Relaxed structures: amorphous SiO2/HfO2 with an oxide layer of 75% Yb and 25% B

Each slab has the added oxide between SiO2 below and HfO2 above. Learned potentials melted, quenched and relaxed it. DFT then relaxed only its middle, for up to 12 steps.

A slab (B2Hf24O108Si24Yb6), relaxed in r2SCAN:
164
Lattice="10.5 0 0 0 10.5 0 0 0 29" pbc="T T F"
O 8.869 8.301 5.236
O 10.175 5.834 5.357
O 0.759 0.532 5.494
O 0.396 3.266 5.539
O 6.502 7.397 5.484
O 6.655 10.052 5.486
O 6.299 2.237 5.623
O 8.28 4 5.638
O 0.887 8.255 5.798
Si 10.03 7.358 5.924
Si 7.415 8.677 5.881
Si 9.808 4.388 6.032
O 5.803 4.938 6.035
Si 6.811 3.659 6.229
Si 0.844 1.93 6.344
Si 6.358 0.833 6.467
Si 0.954 9.727 6.479
Si 6.037 6.415 6.679
O 2.39 1.992 6.907
O 2.43 9.941 7.147
O 4.859 0.7 7.184
O 4.779 7.23 7.321
O 7.738 0.859 7.366
O 10.222 1.77 7.544
O 9.678 7.114 7.487
O 7.6 8.695 7.523
O 10.159 9.803 7.502
Si 3.263 0.778 7.618
O 9.866 4.404 7.647
O 6.827 3.411 7.826
O 7.197 6.24 7.837
Si 9.21 0.554 8.013
Si 8.287 7.394 8.256
O 2.878 5.903 8.388
O 4.265 3.652 8.645
O 1.539 3.752 8.691
Si 3.914 7.117 8.664
Si 5.828 3.435 9.079
Si 0.049 4.255 9.092
O 3.259 0.973 9.227
Si 2.897 4.477 9.154
O 3.419 8.469 9.394
O 8.977 0.417 9.58
O 4.897 6.492 9.846
O 8.359 7.758 9.772
O 5.763 1.925 9.904
O 10.44 5.658 9.959
O 9.927 3.142 10.116
O 6.508 4.479 10.077
Si 4.304 1.239 10.426
O 2.768 4.651 10.716
Yb 7.523 0.748 10.943
Si 3.669 8.973 10.933
O 4.814 10.214 10.883
Si 5.753 5.653 10.962
Si 7.925 7.779 11.324
Si 10.336 6.021 11.563
O 6.789 6.693 11.612
O 3.627 1.927 11.685
Si 10.179 3.066 11.728
O 2.235 9.339 11.693
O 7.353 9.259 11.688
O 9.285 7.187 11.991
O 5.046 4.844 12.11
O 1.23 6.616 12.123
O 4.33 8.029 12.148
O 8.967 2.028 12.23
O 1.093 2.468 12.214
O 9.997 4.596 12.291
Yb 3.311 3.881 12.491
Yb 1.983 0.621 12.975
O 6.872 1.043 13.103
Hf 2.541 7.606 13.154
Yb 5.725 9.628 13.314
Si 8.361 1.417 13.719
O 3.297 5.955 13.942
O 3.763 10.363 13.98
O 9.145 10.466 13.975
O 1.891 8.755 14.625
O 2.641 3.846 14.707
O 7.006 8.949 14.676
B 2.41 5.283 14.793
O 1.415 1.452 14.913
O 8.714 2.356 14.935
Si 8.491 9.368 15.114
O 1.383 5.884 15.403
O 9.447 8.137 15.358
Si 2.378 2.55 15.699
Hf 2.883 10.239 15.907
O 3.654 1.64 16.072
Yb 0.632 7.608 16.332
Yb 10.043 1.599 16.452
O 8.408 10.342 16.454
O 4.381 9.327 16.72
O 0.878 10.063 16.721
O 1.46 3.033 16.936
O 10.36 6.134 17.939
O 2.046 8.053 18.004
O 9.718 3.27 18.081
O 6.19 0.691 18.294
O 2.779 0.284 18.386
Hf 0.859 4.416 18.36
Hf 7.954 10.008 18.402
O 9.746 0.701 18.471
O 5.414 5.293 18.457
O 2.884 5.111 18.551
O 9.483 8.631 18.602
Hf 4.714 9.738 18.572
O 6.565 8.552 18.732
Hf 0.89 9.687 18.732
B 4.245 4.734 19.103
O 4.326 3.224 19.449
Hf 5.998 6.769 19.648
Hf 2.552 6.975 19.683
Hf 9.792 6.969 19.73
O 4.266 8.092 19.683
Hf 2.685 1.758 19.809
Hf 6.119 2.027 19.82
Hf 9.527 2.181 19.8
O 1.081 2.993 19.799
O 7.728 3.077 19.89
O 7.918 6.221 20.116
O 7.891 0.514 20.24
O 0.835 5.631 20.206
O 0.932 8.198 20.191
O 1.056 0.499 20.303
O 4.453 0.605 20.27
O 4.264 5.628 20.355
O 2.636 1.686 21.882
O 6.14 1.681 21.881
O 9.644 1.685 21.886
O 2.64 6.937 21.894
O 6.142 6.932 21.891
O 9.647 6.934 21.89
O 2.643 4.409 22.09
O 6.139 4.405 22.079
O 9.645 4.408 22.085
O 2.644 9.656 22.082
O 6.145 9.654 22.076
O 9.648 9.657 22.079
Hf 0.895 0.276 22.368
Hf 4.394 0.271 22.361
Hf 7.896 0.272 22.365
Hf 0.894 5.526 22.378
Hf 4.393 5.523 22.377
Hf 7.892 5.522 22.371
Hf 2.641 2.934 23.472
Hf 6.14 2.934 23.467
Hf 9.642 2.937 23.472
Hf 2.644 8.19 23.477
Hf 6.146 8.188 23.471
Hf 9.647 8.188 23.472
O 0.892 1.643 23.842
O 4.39 1.641 23.833
O 7.891 1.641 23.838
O 4.394 6.895 23.848
O 7.897 6.892 23.842
O 0.891 4.085 23.904
O 4.394 4.082 23.904
O 7.889 4.083 23.895
O 0.893 6.896 23.852
O 0.895 9.339 23.899
O 4.397 9.337 23.895
O 7.895 9.335 23.893

A slab (B2Hf24O108Si24Yb6), relaxed in r2SCAN:
164
Lattice="10.5 0 0 0 10.5 0 0 0 29" pbc="T T F"
O 4.819 0.511 5.307
O 2.461 5.691 5.471
O 5.513 8.206 5.459
O 10.147 10.12 5.547
O 2.208 0.648 5.635
O 5.112 5.533 5.648
O 7.657 6.452 5.612
O 1.726 8.403 5.574
O 7.354 10.024 5.575
O 3.628 3.132 5.661
O 10.402 6.494 5.841
Si 5.764 9.775 5.902
Si 3.611 1.467 5.984
Si 3.704 4.766 6.074
Si 6.106 6.777 6.051
Si 1.471 6.856 6.109
Si 1.202 9.896 6.054
Si 8.765 9.824 6.392
Si 8.962 6.721 6.583
O 8.879 8.307 6.988
O 5.441 9.821 7.509
O 8.666 0.412 7.581
O 3.866 1.414 7.584
O 8.414 3.063 7.729
O 3.632 4.993 7.694
O 1.766 6.825 7.718
O 6.324 6.992 7.656
O 1.096 9.805 7.658
O 8.94 5.704 7.862
Si 5.03 0.634 8.401
Si 7.987 1.631 8.378
O 6.371 1.542 8.451
Si 3.048 6.274 8.539
Si 8.961 4.293 8.659
O 4.09 7.516 8.737
O 0.04 3.918 9.02
Si 5.667 7.378 9.098
Si 0.99 10.27 9.182
O 0.914 1.393 9.295
O 4.568 0.145 9.824
O 8.423 1.539 9.944
O 2.948 5.477 9.929
O 6.099 8.686 9.947
O 2.25 9.578 9.893
Si 0.669 2.829 10.035
O 8.121 4.579 10.04
O 10.21 9.68 10.049
O 5.964 6.09 10.086
O 2.001 3.288 10.75
O 4.528 3.223 10.972
Si 3.251 4.266 10.953
Si 7.205 5.544 10.98
Si 5.339 9.718 11.046
B 9.196 1.644 11.051
O 10.075 2.663 11.226
O 1.951 7.435 11.425
Si 2.408 8.999 11.39
O 7.955 6.842 11.604
Si 10.171 9.831 11.672
O 5.673 0.672 11.805
O 3.969 9.121 11.807
O 9.267 0.646 11.999
Si 4.742 1.981 12.058
O 1.209 9.801 12.229
O 6.702 4.793 12.329
O 3.234 5.138 12.341
O 6.491 9.019 12.371
O 9.354 8.733 12.543
Si 2.138 6.379 12.648
Si 7.819 8.085 12.616
O 3.43 1.766 12.956
O 0.751 5.658 13.113
O 5.733 2.573 13.244
Si 6.671 3.838 13.647
O 2.78 7.165 13.892
O 8.076 3.264 14.116
O 7.743 7.962 14.23
Yb 6.121 9.592 14.598
Yb 4.41 6.21 14.748
Yb 4.122 2.49 14.804
O 5.667 4.41 14.811
O 7.914 0.247 14.97
Yb 9.471 9.102 15.039
O 2.71 4.682 15.062
Hf 0.75 5.413 15.051
Hf 9.05 1.881 15.253
O 10.474 0.506 15.388
O 5.215 7.929 15.516
O 4.987 0.711 15.599
O 10.319 3.778 15.596
O 0.06 7.194 15.657
B 3 4.63 16.479
O 3.58 3.343 16.782
O 3.999 5.644 16.938
O 9.132 2.119 17.231
O 1.689 5.108 17.173
O 9.276 9.059 17.209
O 6.536 2.322 17.426
O 6.692 9.322 17.375
O 1.347 8.995 17.52
Yb 0.18 0.357 17.644
Hf 5.448 0.454 17.567
O 1.251 2.211 17.587
O 6.549 5.567 17.645
O 9.56 5.628 17.638
Hf 10.436 3.766 17.736
Hf 10.435 7.487 17.722
Yb 5.343 7.565 17.666
Hf 5.353 3.928 17.905
O 4.134 9.503 17.957
O 4.295 1.651 18.601
Hf 7.886 2.091 19.016
Hf 7.983 5.679 19.048
Hf 2.599 9.007 19.035
Hf 7.926 9.207 18.986
Hf 2.577 2.326 19.059
Hf 2.634 5.667 19.061
O 3.754 7.278 19.112
O 9.101 0.399 19.151
O 9.011 3.783 19.195
O 9.05 7.492 19.211
O 3.842 4.118 19.265
O 1.649 0.396 19.437
O 1.231 7.263 19.407
O 6.567 0.416 19.453
O 1.23 4.002 19.477
O 6.601 7.484 19.485
O 6.54 3.842 19.551
O 2.465 2.154 21.129
O 7.718 2.154 21.147
O 2.46 5.653 21.128
O 7.713 5.658 21.146
O 2.466 9.167 21.13
O 7.721 9.164 21.147
O 5.192 2.156 21.339
O 10.435 2.154 21.333
O 5.187 5.658 21.333
O 10.432 5.653 21.329
O 5.193 9.159 21.338
O 10.438 9.156 21.335
Hf 1.053 0.406 21.615
Hf 6.307 0.407 21.632
Hf 1.049 3.904 21.613
Hf 6.303 3.907 21.629
Hf 1.047 7.405 21.611
Hf 6.302 7.407 21.63
Hf 3.712 2.156 22.72
Hf 8.969 2.152 22.73
Hf 3.711 5.656 22.717
Hf 8.967 5.652 22.729
Hf 3.715 9.159 22.718
Hf 8.972 9.154 22.73
O 2.421 0.411 23.09
O 7.676 0.407 23.108
O 10.119 0.403 23.15
O 2.418 3.908 23.086
O 4.858 3.909 23.147
O 7.671 3.905 23.103
O 10.114 3.903 23.147
O 2.418 7.408 23.08
O 4.857 7.407 23.148
O 7.672 7.407 23.103
O 10.115 7.401 23.145
O 4.862 0.406 23.152

A slab (B2Hf24O108Si24Yb6), relaxed in r2SCAN:
164
Lattice="10.5 0 0 0 10.5 0 0 0 29" pbc="T T F"
O 3.666 2.724 5.338
O 3.032 5.545 5.261
O 1.016 7.548 5.295
O 10.329 9.98 5.486
O 8.821 7.913 5.562
O 4.324 0.111 5.722
O 6.169 8.656 5.686
O 1.853 0.997 5.869
O 6.963 6.157 5.926
Si 2.386 6.914 5.943
O 3.54 8.05 5.923
O 9.912 2.078 5.982
Si 3.625 4.202 6.027
Si 10.304 8.427 5.964
Si 3.38 1.358 6.189
Si 7.364 7.682 6.229
Si 0.332 0.782 6.304
Si 4.714 9.126 6.267
O 7.902 3.769 6.414
O 5.187 4.408 6.394
O 10.488 4.592 6.706
Si 9.413 3.357 6.849
Si 6.7 4.818 6.772
O 2.556 3.998 7.25
O 1.871 6.428 7.426
O 10.494 8.426 7.594
Si 1.29 4.928 7.662
O 3.558 1.579 7.796
O 7.48 7.823 7.829
O 0.295 0.471 7.908
O 4.841 9.188 7.868
O 9.469 2.91 8.41
O 6.757 5.049 8.383
Si 10.331 9.633 8.684
O 4.723 3.605 9.01
O 8.753 9.565 9.127
Si 4.169 2.102 9.209
O 0.855 4.542 9.177
Si 8.18 8.051 9.289
Si 4.462 9.876 9.287
O 5.167 0.838 9.517
Si 5.634 4.843 9.526
O 2.869 9.972 9.49
Si 10.401 3.284 9.627
O 4.843 6.285 9.64
O 0.783 1.984 9.964
O 9.328 7.15 10.091
O 0.549 9.368 10.078
O 6.995 7.775 10.322
O 3.254 2.311 10.529
O 4.828 8.902 10.52
Si 5.461 7.456 10.603
Si 1.982 9.492 10.804
O 9.598 3.611 10.993
O 6.314 4.625 10.983
Si 1.845 1.873 11.16
O 2.38 8.164 11.569
O 1.92 0.374 11.736
Si 9.511 6.782 11.688
O 0.231 5.691 11.882
O 5.425 6.801 12.122
O 1.307 2.989 12.289
Si 0.003 4.12 12.251
Si 6.591 5.556 12.314
O 8.121 6.108 12.26
O 9.866 8.009 12.699
Yb 3.191 7.154 13.241
O 9.939 3.955 13.721
O 6.293 4.862 13.696
O 3.636 9.164 13.826
O 2.683 4.795 13.966
Si 0.143 8.314 14.115
O 0.951 9.735 14.07
O 1.335 7.209 14.356
Si 2.465 9.938 14.616
O 5.269 2.089 14.724
Yb 1.5 2.76 14.658
O 2.729 1.036 14.758
Yb 4.553 4.306 14.94
O 4.252 6.539 15.255
Yb 8.705 4.485 15.438
O 9.674 8.45 15.386
B 6.325 2.271 15.55
Yb 4.817 0.192 15.906
O 6.644 3.598 15.929
Yb 1.556 5.627 15.873
O 10.276 3.165 16.04
O 5.798 8.36 15.977
O 2.794 3.584 16.121
B 4.893 7.347 16.146
O 9.968 5.944 16.187
O 2.893 9.444 16.156
O 6.814 1.3 16.367
Hf 9.785 7.796 17.249
O 1.446 7.082 17.448
O 7.923 6.824 17.547
O 4.604 7.121 17.538
O 4.593 1.836 17.626
O 8.29 4.056 17.815
O 4.771 4.39 17.826
O 8.273 9.316 17.838
O 1.33 1.916 17.905
O 1.323 4.528 17.93
O 4.776 9.694 17.901
Hf 6.392 3.103 18.014
Hf 10.229 3.195 18.04
Hf 6.506 8.301 18.046
Hf 2.791 8.558 18.006
O 0.973 9.469 17.969
Hf 2.995 3.091 18.157
O 9.642 1.555 19.006
O 6.612 1.539 19.248
Hf 8.197 5.647 19.249
O 9.929 6.841 19.166
Hf 1.1 0.416 19.308
Hf 4.656 5.78 19.325
Hf 8.261 0.158 19.36
Hf 4.721 0.564 19.359
Hf 1.224 5.905 19.368
O 6.394 6.846 19.486
O 2.979 6.975 19.48
O 3.048 1.655 19.635
O 6.498 4.314 19.727
O 2.915 9.671 19.724
O 3.023 4.415 19.797
O 9.991 4.386 19.783
O 6.48 9.541 19.784
O 9.959 9.727 19.939
O 1.215 0.285 21.438
O 4.722 0.287 21.433
O 8.225 0.281 21.442
O 1.211 5.532 21.439
O 4.721 5.532 21.435
O 8.217 5.531 21.438
O 1.215 3.008 21.627
O 4.718 3.01 21.628
O 8.216 3.003 21.628
O 1.22 8.26 21.63
O 4.723 8.262 21.618
O 8.226 8.257 21.63
Hf 2.966 4.128 21.92
Hf 6.47 4.128 21.922
Hf 9.965 4.127 21.92
Hf 2.972 9.379 21.916
Hf 6.476 9.38 21.917
Hf 9.972 9.38 21.927
Hf 1.218 1.543 23.019
Hf 4.72 1.545 23.017
Hf 8.218 1.543 23.023
Hf 1.216 6.794 23.019
Hf 4.719 6.797 23.012
Hf 8.219 6.792 23.02
O 2.974 0.255 23.384
O 6.47 0.256 23.386
O 9.973 0.254 23.399
O 2.967 2.696 23.447
O 9.966 2.695 23.448
O 2.967 5.507 23.384
O 6.47 5.506 23.39
O 9.967 5.503 23.39
O 2.973 7.946 23.441
O 6.467 7.947 23.442
O 6.467 2.697 23.451
O 9.969 7.945 23.455

A slab (B2Hf24O108Si24Yb6), relaxed in r2SCAN:
164
Lattice="10.5 0 0 0 10.5 0 0 0 29" pbc="T T F"
O 9.397 2.346 5.185
O 0.727 4.237 5.219
O 8.346 4.826 5.192
Si 9.644 3.925 5.587
O 1.41 1.772 5.655
O 10.32 10.194 5.676
O 6.551 6.678 5.799
O 3.377 3.662 5.863
Si 10.37 1.303 5.971
Si 1.814 3.294 6.065
O 2.364 9.515 6.18
Si 7.235 5.285 6.309
O 4.699 8.564 6.404
O 6.019 4.172 6.454
Si 0.819 9.331 6.631
O 4.219 6.012 6.724
Si 4.443 4.417 6.846
Si 5.361 7.169 6.791
O 0.429 7.787 6.959
O 9.6 4.135 7.174
Si 3.451 9.07 7.308
O 9.992 1.498 7.553
O 1.483 3.366 7.663
O 7.773 5.666 7.818
O 2.749 7.837 8.146
O 0.869 9.965 8.131
Si 0.24 4.218 8.293
Si 1.226 7.245 8.308
O 5.928 7.349 8.319
O 4.053 10.207 8.311
O 4.112 3.984 8.371
O 0.948 5.666 8.404
Si 10.428 0.563 8.806
Si 6.906 6.281 9.013
O 8.945 0.13 9.313
O 6.324 0.71 9.304
O 10.179 3.838 9.738
O 0.596 7.816 9.675
Si 4.972 10.378 9.696
O 6.014 5.149 9.813
O 8.034 7.137 9.785
Si 4.482 4.504 9.876
Si 7.741 0.899 10.102
O 0.652 1.154 10.123
O 8.06 2.492 10.428
O 3.576 5.753 10.44
O 5.391 9.055 10.627
O 4.054 0.727 10.696
O 4.165 3.293 10.894
Si 9.126 3.655 10.967
Si 0.735 8.042 11.244
O 8.554 5.179 11.337
Si 8.4 6.788 11.307
O 7.597 0.02 11.436
Si 0.956 0.652 11.649
O 1.261 9.534 11.564
Si 3.761 1.933 11.729
O 9.684 7.738 11.815
Si 3.26 6.32 11.925
O 1.812 7.046 11.907
O 2.179 1.609 12.137
O 7.066 7.316 12.069
Si 5.79 8.383 12.066
O 9.773 3.223 12.344
O 4.471 7.416 12.431
O 10.189 0.599 12.694
O 4.625 1.926 13.071
O 3.344 5.29 13.143
Hf 8.501 9.96 13.062
O 6.253 9.243 13.381
O 7.915 0.936 14.112
Yb 9.448 2.439 14.186
Yb 4.596 6.242 14.511
O 8.743 8.624 14.547
Yb 5.977 1.648 14.573
O 7.427 3.424 14.89
O 6.622 6.084 15.05
O 0.902 2.779 15.243
O 10.275 0.66 15.5
O 4.496 8.112 15.567
Yb 6.803 8.617 15.59
B 0.867 1.461 15.687
Si 7.391 4.808 15.743
O 5.787 10.469 16.038
O 8.916 5.25 16.134
O 1.826 8.449 16.059
Yb 10.204 8.929 16.07
O 4.774 2.322 16.204
O 4.178 5.103 16.233
O 1.984 1.045 16.346
Yb 2.907 3.281 16.311
Si 3.308 8.489 16.606
O 8.164 9.572 16.999
O 6.767 4.612 17.295
Hf 5.084 0.891 17.583
O 3.503 9.859 17.623
O 10 7.397 17.733
O 6.8 7.107 17.831
Hf 5.077 5.731 17.947
O 3.684 7.415 17.85
O 7.016 1.562 18.001
O 10.438 1.842 18.085
O 3.261 2.066 18.13
Hf 8.901 5.737 18.06
O 0.092 9.853 18.054
Hf 8.81 0.445 18.259
Hf 1.717 0.534 18.334
O 2.833 4.879 18.409
O 0.299 4.913 18.458
B 1.57 5.276 19.19
O 5.486 9.525 19.248
O 8.54 4.135 19.33
O 5.242 4.253 19.337
Hf 0.013 8.265 19.446
Hf 6.881 2.927 19.482
Hf 7.03 8.215 19.493
Hf 3.771 8.505 19.535
Hf 10.371 3.161 19.575
O 1.894 9.32 19.611
O 8.662 9.448 19.645
Hf 3.428 3.292 19.661
O 1.51 6.629 19.809
O 5.148 1.774 19.913
O 8.689 6.869 19.927
O 5.166 6.962 19.938
O 1.646 1.652 20.013
O 8.649 1.693 19.995
O 1.607 4.197 20.211
O 3.419 2.77 21.59
O 6.919 2.772 21.591
O 10.413 2.774 21.593
O 3.418 8.022 21.603
O 6.919 8.024 21.604
O 10.411 8.026 21.605
O 3.42 0.243 21.788
O 6.921 0.244 21.791
O 10.419 0.246 21.791
O 3.421 5.497 21.794
O 6.922 5.497 21.796
O 10.421 5.499 21.798
Hf 1.67 1.36 22.074
Hf 5.172 1.359 22.074
Hf 8.669 1.362 22.076
Hf 1.67 6.612 22.088
Hf 5.172 6.611 22.087
Hf 8.67 6.615 22.091
Hf 3.421 4.021 23.177
Hf 6.921 4.021 23.179
Hf 10.421 4.023 23.18
Hf 3.42 9.277 23.183
Hf 6.92 9.277 23.186
Hf 10.419 9.279 23.186
O 1.669 2.729 23.545
O 5.17 2.728 23.546
O 8.669 2.729 23.551
O 1.674 5.169 23.611
O 5.171 5.168 23.609
O 8.672 5.17 23.612
O 1.667 7.983 23.558
O 5.169 7.982 23.559
O 8.667 7.983 23.566
O 1.671 10.424 23.605
O 5.169 10.424 23.606
O 8.67 10.426 23.608

A slab (B2Hf24O108Si24Yb6), relaxed in r2SCAN:
164
Lattice="10.5 0 0 0 10.5 0 0 0 29" pbc="T T F"
O 9.19 0.723 5.217
O 6.332 1.3 5.196
O 3.861 0.31 5.36
O 1.359 10.039 5.443
O 3.289 8.157 5.623
O 3.444 5.372 5.776
Si 7.74 1.018 5.971
Si 2.856 9.693 6.006
Si 10.483 0.13 6.088
Si 4.929 1.329 6.05
O 4.402 2.863 6.13
Si 3.821 6.833 6.402
O 5.456 6.79 6.42
Si 3.469 4.04 6.725
O 7.414 4.981 6.689
O 1.947 3.514 6.775
O 8.003 7.577 6.785
O 7.447 10.14 6.752
O 9.841 3.925 6.923
O 0.426 1.409 6.958
O 7.867 2.301 6.957
O 9.927 9.384 6.961
Si 6.879 6.454 7.114
Si 0.567 2.962 7.35
Si 8.284 3.799 7.385
Si 8.409 9.022 7.39
O 5.157 0.792 7.584
O 3.045 9.826 7.636
O 3.082 6.84 7.881
O 3.98 4.497 8.23
O 5.314 8.679 8.404
Si 4.472 10.071 8.409
O 6.716 6.516 8.733
O 0.556 2.949 8.968
O 8.104 3.951 8.977
O 8.279 9.181 8.982
Si 3.453 5.799 9.076
Si 5.732 7.542 9.477
O 4.049 0.172 9.862
O 4.544 6.605 9.945
O 2.382 5.426 10.195
Si 0.735 2.479 10.488
Si 8.716 4.158 10.469
Si 7.638 9.45 10.505
O 2.378 2.317 10.639
O 6.325 8.468 10.615
O 7.359 0.48 10.84
Si 3.414 1.086 11.023
O 10.115 3.578 11.03
O 8.51 5.73 10.95
O 0.204 1.085 11.184
O 1.03 7.206 11.519
O 7.567 3.661 11.63
Si 2.181 6.124 11.691
O 8.257 8.747 11.939
O 4.565 1.649 12.025
O 2.485 0.19 12.072
O 5.963 5.739 12.108
Si 7.482 5.286 12.182
O 3.549 6.792 12.362
Si 0.859 0.342 12.513
Yb 6.734 1.707 12.497
O 1.735 4.921 12.662
Yb 10.078 7.542 12.894
O 0.221 9.504 13.036
Si 4.988 6.662 13.083
O 5.83 8.047 13.252
Si 7.234 8.863 13.312
O 8.262 5.573 13.542
O 6.918 10.399 13.627
O 1.02 1.382 13.767
Yb 3.245 1.549 13.84
O 8.553 1.926 14.422
O 6.133 3.015 14.373
O 3.23 3.484 14.418
O 8.228 8.185 14.403
O 4.869 5.917 14.503
Hf 1.54 4.877 14.622
O 0.718 6.803 14.615
O 0.028 3.71 14.861
O 4.714 0.772 15.03
Yb 8.243 3.965 14.985
Hf 4.809 4.218 15.485
Yb 6.92 0.966 15.649
Hf 10.323 1.678 15.568
O 3.305 9.063 15.563
Yb 1.361 8.408 16.039
O 1.014 0.093 16.177
Hf 8.548 7.327 16.207
Si 4.281 10.16 16.15
O 2.697 5.021 16.306
O 6.657 4.552 16.415
O 8.841 0.436 16.522
O 9.28 5.504 16.496
O 5.794 9.599 16.548
O 9.901 8.344 16.849
O 1.298 2.484 16.936
O 9.06 3.009 16.946
O 3.691 0.623 17.35
O 6.244 1.735 17.563
O 4.47 3.595 17.558
Si 9.526 4.378 17.652
O 7.359 7.307 17.79
B 9.007 0.095 17.874
Hf 2.466 3.815 17.896
O 1.759 7.284 17.901
Hf 1.546 0.697 18.056
Hf 6.562 3.586 18.198
O 4.141 7.855 18.305
O 0.451 4.662 18.393
Hf 6.24 9.043 18.441
O 10.122 0.549 18.53
O 7.982 9.909 18.474
B 2.721 8.186 18.632
O 2.219 9.463 18.574
O 8.391 4.567 18.838
Hf 4.651 1.446 19.073
O 2.677 2.145 19.257
O 5.965 5.272 19.258
O 2.757 5.128 19.454
Hf 0.982 6.374 19.494
Hf 4.364 6.359 19.62
Hf 7.725 6.392 19.566
O 5.266 10.232 19.566
O 9.616 7.08 19.807
O 5.942 2.71 19.955
O 6.148 7.663 20.044
O 2.568 7.623 20.061
O 0.833 1.26 21.636
O 4.329 1.261 21.638
O 7.832 1.26 21.637
O 0.833 6.511 21.641
O 4.33 6.51 21.642
O 7.829 6.512 21.641
O 0.83 3.782 21.829
O 4.331 3.783 21.834
O 7.831 3.783 21.832
O 0.831 9.032 21.832
O 4.334 9.035 21.831
O 7.83 9.032 21.835
Hf 2.58 2.665 22.122
Hf 6.08 2.665 22.122
Hf 9.581 2.664 22.122
Hf 2.582 7.915 22.125
Hf 6.079 7.914 22.128
Hf 9.581 7.914 22.126
Hf 0.831 -0.001 23.218
Hf 4.332 -0.001 23.219
Hf 0.831 5.248 23.22
Hf 4.33 5.249 23.223
Hf 7.831 5.249 23.221
Hf 7.831 10.498 23.221
O 2.579 1.289 23.595
O 6.082 1.283 23.589
O 9.581 1.284 23.591
O 2.578 4.097 23.649
O 9.581 4.095 23.649
O 2.581 6.539 23.597
O 6.078 6.534 23.597
O 9.581 6.535 23.595
O 2.582 9.349 23.648
O 6.082 4.093 23.651
O 6.08 9.343 23.656
O 9.582 9.345 23.652

A slab (B2Hf24O108Si24Yb6), relaxed in r2SCAN:
164
Lattice="10.5 0 0 0 10.5 0 0 0 29" pbc="T T F"
O 3.067 4.83 5.369
O 4.667 7.1 5.437
O 5.625 4.54 5.488
O 2.52 8.545 5.564
O 5.421 1.825 5.749
O 1.335 2.779 5.778
O 0.708 10.421 5.821
Si 4.436 5.567 5.883
O 0.04 7.7 5.898
O 4.965 9.688 5.881
O 9.241 5.176 6.009
O 7.597 3.036 6.248
Si 4.02 8.399 6.173
O 3.071 0.876 6.27
Si 1.106 8.886 6.281
Si 1.522 1.25 6.384
Si 5.995 3.208 6.353
Si 2.011 4.146 6.41
Si 4.64 0.647 6.515
Si 10.241 6.297 6.676
O 1.077 5.396 6.864
Si 8.636 4.002 6.978
O 4.352 5.691 7.503
O 9.753 3.099 7.719
O 2.792 3.655 7.764
O 3.855 8.33 7.803
O 1.115 1.322 7.929
O 5.402 3.393 7.878
O 1.316 8.785 7.908
O 5.012 0.699 8.099
O 7.817 4.798 8.134
O 9.558 6.74 8.096
Si 4.153 4.334 8.362
Si 10.461 2.067 8.737
Si 2.661 8.774 8.825
O 9.411 0.961 9.073
Si 8.626 5.834 9.064
O 2.927 10.186 9.466
Si 4.244 0.605 9.565
O 0.929 2.79 9.926
O 3.538 4.428 9.896
O 7.557 6.783 9.862
O 2.511 7.587 9.932
O 3.606 1.99 10.051
O 9.524 5.108 10.194
Si 9.038 0.08 10.348
O 7.449 0.347 10.343
Si 2.537 3.152 10.399
O 9.488 9.063 10.508
O 5.058 10.441 10.812
Si 7.433 7.209 11.42
Si 2.132 7.271 11.469
Si 6.509 10.265 11.492
O 9.718 0.773 11.663
Si 9.924 5.513 11.723
O 0.975 6.098 11.726
O 7.001 8.734 11.779
O 2.22 3.27 11.988
O 6.181 6.39 12.049
O 8.872 6.766 12.143
O 3.401 6.528 12.216
O 1.641 8.576 12.203
Yb 10.262 9.256 12.489
Yb 0.327 2.244 12.682
O 9.927 4.229 12.656
O 6.727 0.594 12.866
Si 4.873 6.3 12.965
O 4.67 4.797 13.47
Yb 2.429 4.7 13.631
O 0.869 0.367 13.663
O 4.845 7.357 14.21
Si 7.412 0.811 14.33
O 8.847 1.641 14.346
O 7.652 3.891 14.573
O 10.067 8.551 14.61
O 0.823 3.294 14.687
O 3.337 3.317 14.855
O 2.757 8.771 14.929
O 7.761 9.797 14.878
Yb 5.413 3.575 15.149
Hf 1.172 9.833 15.25
O 6.304 1.517 15.273
B 7.722 5.051 15.302
Si 3.637 7.494 15.307
O 2.676 6.164 15.368
Hf 9.444 3.224 15.468
O 6.521 5.57 15.661
Si 8.93 9.039 15.714
O 9.047 5.293 15.757
O 2.576 0.873 15.969
Hf 2.268 2.813 16.39
O 9.942 10.136 16.446
O 8.398 7.923 16.771
O 0.275 2.24 16.934
O 4.158 7.583 16.876
B 2.912 0.02 17.01
O 4.529 2.673 17.028
O 8.19 2.652 17.165
O 1.071 4.706 17.296
O 1.816 9.766 17.347
Yb 5.954 1.116 17.472
O 4.187 5.037 17.487
O 0.845 7.374 17.464
O 4.175 10.331 17.459
Yb 5.943 6.246 17.605
Hf 2.525 6.189 17.676
Hf 9.604 6.316 17.684
O 7.766 10.46 17.686
Hf 9.423 1.095 17.901
O 7.839 5.381 17.96
O 2.485 2.618 18.5
O 6.123 7.911 18.835
Hf 4.359 3.627 18.923
O 6.156 2.544 19.036
Hf 7.797 3.724 19.024
Hf 1.016 8.814 19.021
Hf 7.818 8.959 19.007
Hf 0.806 3.625 19.062
O 2.751 7.635 19.127
O 9.468 7.768 19.116
Hf 4.318 9.017 19.065
O 9.57 2.518 19.35
O 9.833 5.085 19.378
O 9.799 10.266 19.395
O 2.521 4.981 19.466
O 5.94 4.988 19.477
O 5.968 10.282 19.495
O 2.6 10.113 19.599
O 0.853 3.829 21.11
O 4.35 3.827 21.112
O 7.85 3.828 21.11
O 0.852 9.079 21.108
O 4.35 9.077 21.11
O 7.851 9.078 21.107
O 0.853 1.106 21.303
O 4.352 1.105 21.304
O 7.851 1.104 21.302
O 0.852 6.355 21.304
O 4.352 6.353 21.307
O 7.853 6.354 21.303
Hf 2.601 5.241 21.595
Hf 6.101 5.241 21.595
Hf 9.602 5.241 21.594
Hf 2.601 10.492 21.593
Hf 6.101 10.492 21.592
Hf 9.602 10.492 21.592
Hf 0.852 2.577 22.693
Hf 4.352 2.576 22.694
Hf 7.852 2.576 22.693
Hf 0.852 7.828 22.693
Hf 4.353 7.827 22.694
Hf 7.852 7.827 22.691
O 2.603 1.429 23.118
O 6.102 1.431 23.117
O 9.601 1.429 23.116
O 2.599 3.872 23.07
O 6.101 3.873 23.069
O 9.601 3.87 23.066
O 2.602 6.68 23.119
O 6.103 6.682 23.117
O 9.602 6.68 23.118
O 2.599 9.122 23.067
O 6.102 9.122 23.066
O 9.6 9.121 23.064
